Relaxed structures from a DFT study of an O vacancy near the interface of amorphous Al2O3 on amorphous InGaZnO4

They can include metastable forms and reference structures, such as a clean host or a free molecule. Learned potentials proposed many of the starting structures, and made any amorphous part.

A periodic cell (Al52Ga20In20O157Zn20, charge +1, net moment 1 μB), relaxed in r2SCAN:
269
Lattice="11 0 0 0 11 0 0 0 25.6374" pbc="T T T"
O 0.232 9.895 0.211
O 5.518 7.237 0.345
O 7.628 9.283 0.271
In 2.603 3.985 0.526
Zn 3.582 0.558 0.71
Ga 8.226 3.308 0.714
Ga 5.696 5.451 0.965
O 1.387 7.578 0.966
O 8.973 4.978 1.1
In 10.952 6.017 1.076
In 3.517 7.612 1.083
In 9.485 8.935 1.141
O 6.219 3.158 1.256
O 3.864 5.426 1.296
Zn 6.959 10.571 1.463
O 3.085 2.239 1.637
O 3.261 9.812 1.616
O 0.411 0.841 1.78
Zn 10.969 2.815 1.775
Zn 1.411 9.922 1.857
O 9.101 2.299 1.978
O 0.949 4.421 2.121
O 5.447 0.267 2.271
O 9.682 7.313 2.502
Ga 5.779 2.027 2.601
O 8.666 10.404 2.57
O 6.408 5.649 2.751
Zn 8.431 5.664 2.905
Ga 10.226 0.309 3.102
O 4.368 7.731 3.069
Ga 2.831 2.004 3.446
O 0.269 9.65 3.442
O 1.164 6.675 3.628
In 4.223 9.877 3.559
Zn 8.777 2.755 3.837
O 7.071 1.868 3.91
O 4.585 2.673 3.87
Zn 5.039 4.7 3.92
Ga 1.353 4.834 3.947
Ga 10.777 7.838 3.944
O 2.807 0.334 4.169
O 1.512 2.945 4.255
O 9.302 4.513 4.266
Zn 2.971 7.068 4.293
In 6.107 7.375 4.32
O 6.103 9.462 4.39
O 3.227 5.112 4.526
O 10.002 1.326 4.604
In 7.556 10.9 4.617
Zn 1.49 10.07 4.994
O 7.963 6.951 5.096
O 2.973 8.809 5.137
O 6.22 4.207 5.449
Ga 5.733 2.405 5.526
Zn 0.113 2.796 5.658
O 10.727 8.027 5.734
O 0.844 4.845 5.851
O 8.92 10.085 5.892
In 8.286 5.028 5.987
O 5.049 6.793 6.087
O 6.699 1.002 6.223
In 2.781 4.031 6.372
O 4.129 2.304 6.546
Zn 0.343 6.462 6.743
In 8.776 8.187 6.763
O 0.974 10.665 6.776
Zn 2.767 0.851 7.041
In 3.93 8.276 6.966
In 9.945 0.45 7.068
O 9.721 2.583 7.107
O 1.493 2.49 7.153
Zn 5.64 5.384 7.367
O 9.468 6.22 7.428
O 4.219 10.355 7.372
O 1.836 7.571 7.615
O 7.4 4.433 7.789
O 7.017 8.783 7.848
Ga 0.902 9.168 7.891
In 6.385 10.816 7.886
O 3.988 4.488 8.021
O 8.388 0.386 8.527
In 8.022 2.563 8.541
Ga 4.343 2.688 8.526
O 10.178 8.898 8.5
O 6.009 1.904 8.708
In 0.227 3.098 8.757
Zn 8.499 5.532 9.04
O 3.283 1.153 9.063
O 4.216 8.28 9.094
O 10.861 1.046 9.304
O 5.944 6.064 9.281
Ga 3.853 10.172 9.282
O 1.956 9.712 9.374
O 9.431 3.856 9.648
Zn 2.272 7.538 9.599
In 6.319 8.105 9.684
Zn 1.581 0.542 9.939
O 1.64 3.943 10.005
O 5.613 10.421 9.992
Ga 9.992 7.956 10.12
O 8.326 7.088 10.244
Ga 4.695 5.249 10.329
O 4.489 3.387 10.396
O 0.489 6.967 10.429
In 9.321 0.227 10.5
Zn 5.954 1.479 10.619
O 7.899 1.781 10.722
O 3.198 6.344 10.787
Ga 2.814 3.029 11.174
O 9.741 9.375 11.335
O 2.085 1.408 11.559
In 1.195 5.364 11.628
In 9.156 3.1 11.685
O 3.448 9.302 11.767
O 5.421 5.877 12.024
Zn 7.506 6.375 11.985
Ga 4.247 7.463 11.971
O 5.958 8.403 11.999
Zn 5.111 10.298 12.212
O 5.139 1.22 12.308
O 10.988 3.658 12.298
O 10.059 1.022 12.493
O 8.113 4.666 12.49
O 2.773 4.183 12.591
Ga 0.871 1.277 12.895
Ga 9.823 8.942 13.143
Ga 2.32 9.108 13.232
O 8.348 7.751 13.31
Zn 4.341 4.841 13.409
O 0.573 8.297 13.425
O 3.248 7.346 13.492
Ga 5.946 2.013 13.7
O 0.534 5.643 13.658
O 1.551 10.772 13.742
O 7.803 2.202 13.792
Ga 6.723 8.454 13.803
O 6.317 10.213 14.047
O 5.866 3.821 14.052
Al 0.065 4.004 14.089
Al 7.732 4.075 14.099
O 0.778 2.364 14.345
O 9.538 9.993 14.629
Al 0.667 7.019 14.662
In 9.336 1.102 14.756
O 9.427 3.819 14.866
O 7.463 5.585 15.086
O 3.13 9.267 15.056
O 5.731 7.614 15.232
O 4.122 5.703 15.326
Al 3.647 7.529 15.292
O 5.344 1.447 15.394
Al 1.946 10.502 15.457
Al 6.225 10.934 15.65
O 10.26 7.304 15.675
O 3.069 3.39 15.765
Al 5.811 5.716 15.825
O 1.995 6.788 15.756
Al 1.405 2.512 16.045
O 0.695 4.258 15.995
Al 8.689 6.534 15.993
Al 2.471 5.05 16.056
O 7.849 0.35 16.232
Al 9.854 9.046 16.162
O 2.257 0.992 16.259
O 8.179 8.261 16.32
O 0.552 9.726 16.272
Al 4.615 2.789 16.36
O 10.529 1.888 16.536
Al 9.814 3.596 16.663
O 5.734 4.131 16.782
O 5.576 9.769 16.794
Al 6.523 8.216 16.918
O 8.971 5.205 17.188
O 8.075 2.878 17.261
O 3.982 7.684 17.286
O 6.635 6.393 17.396
Al 7.277 4.41 17.602
Al 7.893 1.212 17.763
O 2.539 5.201 17.846
Al 4.23 9.327 17.824
O 2.818 10.24 17.763
O 4.301 1.982 17.891
O 1.569 2.592 18.023
Al 1.089 9.653 17.95
Al 2.668 1.089 18.087
Al 2.741 6.883 18.297
O 10.146 9.154 18.31
O 1.397 8.008 18.436
O 10.371 3.567 18.471
Al 10.89 1.802 18.559
O 6.483 0.592 18.675
O 9.309 0.861 18.748
Al 1.195 4.295 18.674
O 6.759 8.517 18.704
O 0.867 0.203 18.78
O 0.199 5.803 18.91
Al 9.501 5.105 19.122
Al 7.234 6.813 19.143
Al 10.725 7.523 19.081
O 7.515 4.807 19.324
O 8.992 6.897 19.27
Al 5.108 1.589 19.426
O 4.579 9.377 19.63
Al 9.495 10.313 19.557
Al 6.395 9.988 19.748
O 3.354 0.977 19.878
O 3.451 6.755 19.945
O 0.45 1.907 20.375
O 5.976 2.884 20.416
O 1.89 4.19 20.397
O 5.991 6.433 20.39
O 8.011 10.185 20.455
Al 0.995 0.206 20.648
Al 4.846 7.779 20.749
Al 6.262 4.692 20.817
O 9.88 4.759 20.843
O 0.139 7.721 20.793
O 2.156 9.786 20.85
O 5.556 0.399 20.919
Al 3.792 10.556 20.853
O 10.474 10.354 20.985
Al 2.937 5.47 21.069
O 6.18 8.839 21.448
Al 1.195 2.963 21.508
Al 10.931 6.093 21.528
Al 6.624 1.746 21.689
Al 1.671 8.186 21.699
O 4.397 4.677 21.786
O 1.689 6.287 22.018
O 3.637 8.135 22.079
Al 7.597 9.629 22.072
O 8.341 2.21 22.163
Al 9.14 3.885 22.206
O 7.383 4.7 22.213
O 1.028 0.445 22.471
O 2.656 2.492 22.534
O 10.988 3.461 22.68
Al 10.626 10.222 22.775
O 9.903 6.248 22.886
O 9.037 9.123 22.928
O 3.821 10.798 22.906
O 7.156 0.162 23.017
Al 4.152 3.357 22.951
O 5.537 2.182 23.061
O 0.751 8.833 23.219
Al 2.402 0.913 23.355
Al 3.896 9 23.555
Al 8.482 1.285 23.722
Al 9.322 7.581 23.725
Al 5.485 0.195 23.755
Al 7.619 5.264 23.889
O 9.953 0.382 24.069
O 9.05 4.18 24.082
O 7.634 7.054 24.146
O 5.523 9.354 24.146
Al 10.807 3.871 24.37
O 4.096 3.469 24.704
O 2.836 8.485 24.783
O 2.017 0.755 25.018
O 7.61 2.095 25.02
O 6.45 4.621 25.028
Al 6.57 8.199 25.031
Al 1.019 8.43 25.005
Al 5.783 2.73 25.105
O 0.983 4.931 25.113
O 10.244 7.629 25.227
O 5.179 0.969 25.274
O 10.867 2.479 25.425
Al 0.264 0.732 25.493

A periodic cell (Al52Ga20In20O157Zn20, charge +1, net moment 1 μB), relaxed in r2SCAN:
269
Lattice="11 0 0 0 11 0 0 0 25.6374" pbc="T T T"
O 0.274 9.905 0.23
Ga 8.3 3.721 0.325
O 7.566 9.457 0.286
O 5.575 7.094 0.421
In 2.536 3.919 0.505
Zn 6.961 0.256 0.721
Zn 3.562 0.52 0.699
Ga 5.65 5.252 1.088
O 8.914 5.326 1.073
In 3.514 7.473 1.13
O 1.356 7.706 1.12
In 9.428 9.08 1.088
O 5.866 3.229 1.185
In 10.914 6.117 1.165
O 3.8 5.353 1.341
O 3.091 2.19 1.641
O 9.091 2.648 1.62
O 3.343 9.771 1.579
O 0.407 0.942 1.742
Zn 10.992 2.863 1.666
Zn 1.464 9.659 1.843
O 0.91 4.464 2.175
O 5.793 0.283 2.334
O 9.651 7.509 2.538
O 8.794 10.597 2.471
Ga 5.795 2.107 2.589
O 6.375 5.583 2.836
Zn 8.426 5.797 2.962
Ga 10.372 0.289 3.111
O 4.329 7.681 3.08
Ga 2.845 2.017 3.444
Zn 8.86 2.861 3.531
O 0.398 9.706 3.492
In 4.279 9.868 3.482
O 1.091 6.713 3.689
O 7.171 2.059 3.813
O 4.595 2.676 3.897
Zn 5.001 4.693 3.992
Ga 1.343 4.867 3.97
Ga 10.753 7.949 3.975
O 2.889 0.335 4.115
O 9.341 4.551 4.248
In 7.396 10.917 4.17
O 1.614 2.995 4.342
Zn 2.909 7.1 4.306
In 6.045 7.326 4.334
O 6.038 9.388 4.446
O 10.104 1.456 4.5
O 3.21 5.168 4.566
O 7.935 6.888 5.02
Zn 1.608 10.168 5.039
O 2.983 8.828 5.122
Ga 5.699 2.416 5.528
O 6.185 4.216 5.521
O 8.784 10.063 5.511
Zn 0.122 2.944 5.668
O 10.663 8.102 5.768
O 0.846 4.905 5.886
O 6.577 0.887 5.953
In 8.293 4.978 5.98
O 5.032 6.811 6.128
In 2.782 4.05 6.397
In 9.779 0.545 6.535
O 4.12 2.325 6.589
In 8.688 8.237 6.63
O 0.838 10.739 6.727
Zn 0.293 6.524 6.754
O 9.699 2.64 7.022
In 3.874 8.293 6.957
Zn 2.718 0.924 7.12
O 1.477 2.527 7.178
O 4.132 10.393 7.322
Zn 5.645 5.393 7.387
O 9.412 6.284 7.399
O 1.748 7.675 7.609
In 6.344 10.818 7.688
O 7.415 4.436 7.801
O 7.018 8.799 7.792
Ga 0.809 9.285 7.9
O 3.991 4.509 8.034
O 8.422 0.41 8.175
In 8.067 2.557 8.522
O 6.056 1.88 8.641
Ga 4.391 2.713 8.561
O 10.102 9.018 8.588
In 0.232 3.053 8.807
Zn 8.524 5.515 9.039
O 3.31 1.168 9.12
O 4.186 8.32 9.063
Ga 3.861 10.214 9.236
O 5.92 6.108 9.273
O 1.938 9.756 9.351
O 10.931 1.095 9.485
O 9.428 3.811 9.65
Zn 2.244 7.591 9.587
In 6.3 8.144 9.663
O 5.684 10.392 9.82
O 1.687 3.895 10.006
In 9.333 10.959 10.049
Zn 1.623 0.516 10.104
Ga 9.98 7.9 10.12
O 8.308 7.072 10.226
Ga 4.687 5.28 10.341
O 4.532 3.413 10.384
O 0.478 6.916 10.371
Zn 6.081 1.282 10.556
O 8.033 1.538 10.594
O 3.193 6.398 10.767
Ga 2.873 3 11.191
O 9.756 9.363 11.291
In 1.202 5.323 11.6
O 2.164 1.393 11.685
In 9.176 2.868 11.728
O 3.392 9.359 11.805
O 5.432 5.923 12.017
Zn 7.523 6.287 11.969
Ga 4.224 7.504 11.966
O 5.901 8.477 11.957
O 5.202 1.221 12.24
O 10.956 3.671 12.259
O 8.113 4.547 12.402
Zn 5.011 10.322 12.375
O 2.833 4.223 12.538
O 10.1 1.052 12.717
Ga 0.919 1.266 13.016
Ga 9.8 8.937 13.095
O 8.309 7.747 13.218
Ga 2.292 9.119 13.299
Zn 4.35 4.888 13.424
O 0.55 8.276 13.403
O 3.258 7.363 13.501
O 0.603 5.607 13.647
Ga 5.926 2.036 13.68
O 7.782 2.184 13.755
Ga 6.696 8.436 13.763
O 1.522 10.749 13.88
O 5.869 3.84 14.027
Al 0.062 3.991 14.049
Al 7.749 4.061 14.058
O 6.256 10.19 14.058
O 0.967 2.494 14.337
Al 0.661 6.989 14.64
O 9.492 9.938 14.588
In 9.312 1.071 14.764
O 9.44 3.803 14.84
O 7.473 5.578 15.047
O 3.119 9.245 15.098
O 5.743 7.61 15.222
O 4.127 5.702 15.337
Al 3.649 7.517 15.315
O 5.322 1.45 15.371
O 10.22 7.245 15.607
Al 1.938 10.449 15.611
Al 6.192 10.932 15.659
O 3.072 3.4 15.824
Al 5.828 5.691 15.819
O 1.981 6.787 15.751
Al 8.662 6.492 16.038
Al 1.41 2.517 16.076
O 0.67 4.263 16.09
Al 2.455 5.052 16.075
Al 9.835 8.982 16.057
O 7.833 0.314 16.216
O 2.248 0.991 16.306
Al 4.602 2.766 16.397
O 8.194 8.243 16.361
O 0.478 9.672 16.363
O 10.536 1.868 16.479
Al 9.835 3.577 16.66
O 5.746 4.105 16.777
O 5.544 9.761 16.801
Al 6.517 8.219 16.923
O 8.084 2.819 17.237
O 8.945 5.154 17.2
O 3.969 7.672 17.293
O 6.649 6.39 17.372
Al 7.287 4.334 17.611
O 2.741 10.174 17.73
Al 7.913 1.161 17.763
Al 4.198 9.318 17.842
O 4.299 1.939 17.918
O 2.53 5.21 17.851
Al 2.642 1.055 18.134
O 1.547 2.572 18.067
Al 0.994 9.586 18.069
Al 2.735 6.878 18.32
O 10.332 3.516 18.502
O 10.188 9.095 18.547
Al 10.892 1.788 18.64
Al 1.176 4.299 18.644
O 1.379 7.954 18.572
O 6.496 0.561 18.655
O 6.743 8.507 18.715
O 0.868 0.193 18.85
O 9.325 0.819 18.764
O 0.145 5.744 18.938
Al 7.216 6.795 19.131
Al 9.471 5.044 19.203
O 7.468 4.739 19.331
O 8.951 6.831 19.324
Al 10.698 7.445 19.271
Al 5.117 1.542 19.458
O 4.563 9.363 19.644
Al 9.494 10.303 19.651
Al 6.396 9.993 19.768
O 3.337 0.917 19.892
O 3.47 6.742 19.934
O 1.934 4.223 20.35
O 5.967 6.403 20.354
O 0.455 1.91 20.459
O 5.939 2.843 20.475
O 8 10.173 20.505
Al 0.986 0.189 20.726
Al 4.857 7.776 20.711
Al 6.184 4.648 20.771
O 5.575 0.378 20.881
O 9.757 4.707 20.942
O 2.115 9.744 20.9
Al 3.782 10.521 20.93
O 0.078 7.498 21.011
Al 2.95 5.497 21.069
O 10.456 10.355 21.089
Al 1.309 2.998 21.477
O 6.191 8.789 21.487
Al 6.596 1.682 21.806
O 4.395 4.684 21.774
Al 0.028 5.789 21.795
Al 1.639 8.155 21.778
O 3.651 8.098 22.049
O 1.789 6.276 22.145
Al 7.597 9.625 22.129
O 8.251 2.362 22.247
O 7.184 4.87 22.305
Al 8.88 4.196 22.398
O 1.006 0.455 22.546
O 2.703 2.437 22.504
O 0.43 3.969 22.634
O 3.879 10.894 22.77
Al 4.136 3.359 22.93
Al 10.61 10.239 22.878
O 7.023 0.125 23.009
O 9.053 9.081 23
O 5.587 2.357 23.136
O 9.759 5.938 23.085
Al 2.476 0.832 23.316
O 0.765 8.843 23.287
Al 6.584 5.753 23.712
Al 4.141 8.053 23.685
Al 5.381 10.899 23.735
Al 9.269 7.465 23.755
Al 8.689 1.709 23.861
O 9.995 0.532 24.185
O 9.31 3.534 24.208
O 7.537 7.181 24.162
Al 0.097 3.922 24.33
O 5.398 9.165 24.255
O 4.063 3.513 24.692
O 2.828 8.009 24.78
O 2.159 0.522 24.978
Al 5.711 2.656 25.034
Al 1.018 8.376 25.022
O 6.635 4.593 25.06
O 5.202 0.825 25.244
O 7.502 1.958 25.187
O 0.977 5.151 25.209
O 10.233 7.658 25.233
Al 6.569 8.24 25.221
O 0.599 2.572 25.351
Al 0.446 0.738 25.506

A periodic cell (Al52Ga20In20O157Zn20, charge +1, net moment 1 μB), relaxed in r2SCAN:
269
Lattice="11 0 0 0 11 0 0 0 25.6374" pbc="T T T"
O 7.594 9.38 0.166
O 0.247 9.915 0.243
O 5.57 7.17 0.348
Ga 8.295 3.568 0.463
In 2.586 3.987 0.533
Zn 3.506 0.571 0.725
Ga 5.707 5.364 1.013
O 1.406 7.666 1.039
Zn 6.864 10.947 0.979
O 8.974 5.221 1.09
In 10.957 6.097 1.146
In 3.57 7.587 1.058
In 9.401 9.028 1.119
O 5.989 3.214 1.247
O 3.856 5.429 1.261
O 3.064 2.24 1.649
O 3.301 9.842 1.617
O 0.376 0.908 1.781
O 9.054 2.541 1.778
Zn 10.966 2.852 1.754
Zn 1.428 9.687 1.868
O 0.958 4.458 2.12
O 8.665 10.565 2.441
O 5.698 0.266 2.456
O 9.643 7.457 2.522
Ga 5.777 2.101 2.637
O 6.387 5.627 2.788
Zn 8.428 5.766 2.951
Ga 10.259 0.277 3.101
O 4.322 7.719 3.053
Ga 2.802 2.033 3.467
O 0.304 9.683 3.47
O 1.067 6.699 3.635
In 4.206 9.879 3.563
Zn 8.825 2.847 3.674
O 7.117 2.052 3.891
O 4.553 2.695 3.904
Zn 5.004 4.715 3.953
Ga 1.325 4.865 3.964
Ga 10.717 7.91 3.985
O 2.818 0.363 4.178
O 1.489 2.99 4.267
O 9.362 4.567 4.263
Zn 2.897 7.092 4.253
In 6.036 7.341 4.34
In 7.341 10.912 4.285
O 10.041 1.41 4.523
O 3.195 5.154 4.535
O 5.966 9.398 4.548
O 7.931 6.912 5.032
Zn 1.509 10.145 5.04
O 2.909 8.813 5.111
Ga 5.705 2.455 5.539
O 6.183 4.259 5.493
O 8.776 10.05 5.534
Zn 0.132 2.954 5.697
O 10.662 8.097 5.773
O 0.866 4.93 5.895
O 6.564 0.925 6.03
In 8.3 5.01 5.989
O 4.992 6.807 6.117
In 2.798 4.125 6.444
In 9.777 0.54 6.56
O 4.125 2.385 6.6
In 8.681 8.237 6.654
Zn 0.293 6.534 6.787
O 0.826 10.746 6.757
In 3.848 8.304 6.945
O 9.716 2.648 7.039
Zn 2.732 0.943 7.086
O 1.501 2.56 7.178
O 4.121 10.399 7.326
Zn 5.657 5.415 7.374
O 9.409 6.298 7.428
O 1.737 7.688 7.638
In 6.33 10.825 7.737
O 7.408 4.43 7.791
O 7.019 8.816 7.823
Ga 0.804 9.299 7.939
O 4.013 4.542 8.096
O 8.417 0.419 8.196
In 8.065 2.559 8.525
Ga 4.386 2.715 8.575
O 10.1 9.039 8.643
O 6.05 1.889 8.673
In 0.226 3.078 8.801
Zn 8.492 5.525 9.049
O 3.3 1.181 9.103
O 4.186 8.319 9.059
Ga 3.844 10.214 9.243
O 5.957 6.112 9.271
O 1.935 9.772 9.384
O 10.903 1.144 9.545
Zn 2.253 7.599 9.603
O 9.414 3.827 9.66
In 6.302 8.148 9.674
O 5.649 10.402 9.877
O 1.679 3.925 10.01
Zn 1.617 0.559 10.073
In 9.326 10.949 10.066
Ga 9.98 7.91 10.17
Ga 4.683 5.276 10.285
O 8.315 7.071 10.263
O 4.53 3.409 10.411
O 0.491 6.944 10.418
Zn 6.072 1.32 10.578
O 8.026 1.539 10.616
O 3.204 6.385 10.764
Ga 2.86 3.028 11.194
O 9.745 9.368 11.351
In 1.198 5.339 11.614
O 2.17 1.413 11.671
In 9.194 2.879 11.698
O 3.422 9.32 11.789
O 5.439 5.898 12.001
Zn 7.528 6.269 11.969
Ga 4.245 7.476 11.962
O 5.929 8.449 11.979
O 5.195 1.21 12.262
O 10.977 3.655 12.268
Zn 5.056 10.302 12.31
O 8.125 4.532 12.426
O 2.803 4.223 12.572
O 10.09 1.055 12.738
Ga 0.912 1.286 12.978
Ga 9.809 8.941 13.153
O 8.341 7.713 13.285
Ga 2.31 9.097 13.261
Zn 4.361 4.873 13.391
O 0.566 8.281 13.435
O 3.265 7.344 13.498
Ga 5.921 2.025 13.69
O 0.567 5.618 13.668
O 7.771 2.171 13.803
Ga 6.718 8.421 13.769
O 1.56 10.756 13.801
Al 0.073 3.983 14.048
O 5.864 3.833 14.053
Al 7.757 4.033 14.07
O 6.29 10.174 14.056
O 0.952 2.468 14.35
Al 0.676 6.997 14.666
O 9.512 9.931 14.665
In 9.316 1.056 14.766
O 9.455 3.784 14.853
O 7.49 5.546 15.071
O 3.146 9.245 15.088
O 5.749 7.583 15.228
O 4.129 5.688 15.339
Al 3.662 7.507 15.299
O 5.32 1.426 15.38
Al 1.96 10.475 15.506
Al 6.209 10.915 15.646
O 10.269 7.261 15.682
O 3.084 3.39 15.825
Al 5.829 5.662 15.801
O 2.003 6.779 15.768
Al 8.698 6.496 15.997
Al 1.434 2.514 16.069
O 0.692 4.257 16.094
Al 2.475 5.044 16.082
O 7.828 0.327 16.237
Al 9.863 8.995 16.171
O 2.269 0.977 16.288
O 0.558 9.685 16.304
Al 4.621 2.76 16.38
O 8.194 8.213 16.358
O 10.557 1.863 16.524
Al 9.858 3.583 16.651
O 5.753 4.09 16.78
O 5.583 9.745 16.803
Al 6.523 8.178 16.911
O 8.979 5.173 17.196
O 8.095 2.845 17.262
O 3.992 7.66 17.306
O 6.639 6.349 17.393
Al 7.293 4.372 17.596
Al 7.894 1.185 17.765
Al 4.235 9.303 17.828
O 2.817 10.212 17.785
O 4.317 1.949 17.915
O 2.553 5.192 17.874
Al 1.087 9.618 17.983
Al 2.675 1.067 18.105
O 1.579 2.565 18.056
Al 2.756 6.866 18.324
O 10.155 9.117 18.348
O 10.371 3.535 18.486
O 1.405 7.981 18.498
Al 10.893 1.777 18.556
O 6.492 0.565 18.7
O 9.314 0.829 18.747
Al 1.194 4.278 18.661
O 6.745 8.476 18.71
O 0.867 0.178 18.8
O 0.193 5.776 18.934
Al 9.501 5.069 19.126
Al 7.228 6.775 19.137
Al 10.716 7.489 19.115
O 7.514 4.758 19.329
O 8.982 6.857 19.288
Al 5.117 1.556 19.45
O 4.577 9.345 19.642
Al 9.497 10.288 19.569
Al 6.395 9.951 19.748
O 3.355 0.952 19.902
O 3.466 6.721 19.97
O 0.434 1.888 20.393
O 1.898 4.167 20.401
O 6.008 6.392 20.414
O 5.986 2.841 20.469
O 8.009 10.15 20.461
Al 0.985 0.189 20.656
Al 6.297 4.654 20.83
O 0.093 7.685 20.843
Al 4.853 7.74 20.762
O 5.554 0.354 20.939
O 9.859 4.728 20.86
O 2.14 9.762 20.869
Al 3.783 10.515 20.855
O 10.466 10.342 21.003
Al 2.935 5.441 21.088
Al 1.201 2.949 21.503
O 6.183 8.796 21.463
Al 10.898 6.051 21.569
Al 6.623 1.681 21.72
Al 1.65 8.158 21.709
O 4.401 4.646 21.812
O 1.667 6.255 22.032
O 3.623 8.108 22.081
Al 7.601 9.588 22.074
O 8.339 2.163 22.215
Al 9.159 3.811 22.212
O 7.426 4.652 22.245
O 1.013 0.441 22.481
O 2.65 2.478 22.553
O 0.001 3.49 22.678
Al 10.624 10.228 22.794
O 9.832 6.181 22.941
O 9.056 9.122 22.929
O 3.807 10.771 22.917
O 7.15 0.113 23.032
Al 4.162 3.318 22.959
O 5.514 2.088 23.102
O 0.745 8.826 23.233
Al 2.396 0.89 23.349
Al 3.87 8.969 23.556
Al 9.349 7.598 23.743
Al 5.466 0.154 23.753
Al 8.462 1.229 23.769
Al 7.727 5.311 23.867
O 9.961 0.387 24.115
O 7.65 7.082 24.133
O 5.487 9.317 24.149
O 9.091 4.1 24.202
Al 10.908 3.91 24.374
O 4.139 3.447 24.712
O 2.825 8.437 24.79
O 2.058 0.689 25.01
Al 6.566 8.191 25.035
Al 1.009 8.449 25.026
O 7.571 2.005 25.084
O 6.658 4.574 25.091
O 1.011 5.038 25.122
Al 5.779 2.68 25.151
O 10.26 7.674 25.241
O 5.258 0.85 25.366
O 0.103 2.517 25.389
Al 0.314 0.74 25.544
